Trigonal Cs2K2BeBi2 from first principles

This crystal was derived from Cs2K2BeAs2 (R-3m; itself a constructed crystal) by replacing As by Bi.

Method
VASP relaxed the cell in r2SCAN, with PBE PAW potentials (Be, K_sv, Cs_sv, Bi_d), a 450 eV cutoff, Gaussian smearing of 0.02 eV. That geometry also served for the hybrid HSE06 (VASP).

Computing times, on virtual CPUs of a shared Intel Xeon server
Method | k-points | One run
r2SCAN (VASP) | 5×5×5 | 5.3 min on 1 CPU
r2SCAN+D3(BJ) (VASP) | 5×5×5 | 4.8 min on 2 CPUs
HSE06 (VASP) | 3×3×3 | 2.4 min on 8 CPUs
RS-DDH (VASP) | 3×3×3 | 2.7 min on 8 CPUs
One run is the wall time to compute the 7-atom cell from scratch, at fixed geometry with those k-points, plus any analysis of its bands, orbitals and charges, which differs between methods. One run of RS-DDH (VASP) leaves out the run for its permittivity.

Spin-orbit coupling is left out of the properties listed below, though the crystal holds Bi. For the thermal conductivity, force constants were fitted to randomly displaced supercells, with k-meshes of their own, for the phonons' Boltzmann equation with three-phonon, four-phonon and isotope scattering. The crystal is perfect, ordered and at its 0 K volume, and conduction and scattering by electrons are left out. With r2SCAN or PBEsol, half of about 90 measured crystals came within a fifth and nine in ten within a factor of 2, not counting the softest and most anharmonic, for which no value is given. Heat that tunnels between modes is added, by Wigner's formula. Where no program gave Born charges under r2SCAN, PBEsol's were used, which in eleven tests changed a value by up to 4%. Where vibrations are sensitive to thermal motion, as here, PBEsol has typically come out a sixth too low. A random alloy can conduct several times less than an ordered one, and tens of times less if its masses differ widely. A learned potential lacks long-range dipole forces, and is typically 10 to 25% from DFT.

Structure
The crystal is trigonal (R-3m). Its primitive cell in POSCAR format:
Cs2K2BeBi2
1.0
-6.1803 0 0
3.0901 -5.3523 0
3.0901 1.7841 10.2234
Be K Bi Cs
1 2 2 2
Direct
0 0 0
0.7374 0.3687 0.1061
0.2626 0.6313 0.8939
0.1524 0.0762 0.2286
0.8476 0.9238 0.7714
0.4129 0.2064 0.6193
0.5871 0.7936 0.3807

Stability
At 0 K, r2SCAN finds no imaginary vibration at the zone centre, though PBEsol in the program GPAW finds almost no stiffness against one strain.

Properties
Method | Band gap (eV) | Formation energy (eV/atom) | Volume per atom (Å³) | Mean lattice thermal conductivity at 300 K (W/(m K))
r2SCAN | 0.83 | −0.409 | 48.31 | 0.365
HSE06 | 0.97 | n/a | n/a | n/a

In r2SCAN the gap is indirect; the valence edge is mainly Bi p; the conduction edge is mainly Bi s and Cs s. Local-orbital LDA in the program GPAW disagrees on the band gap, giving 0.26 eV. OptB88-vdW in the program Quantum ESPRESSO disagrees on the band gap, giving 0.43 eV. OFR2 in the program VASP has no result, as it failed a test of convergence.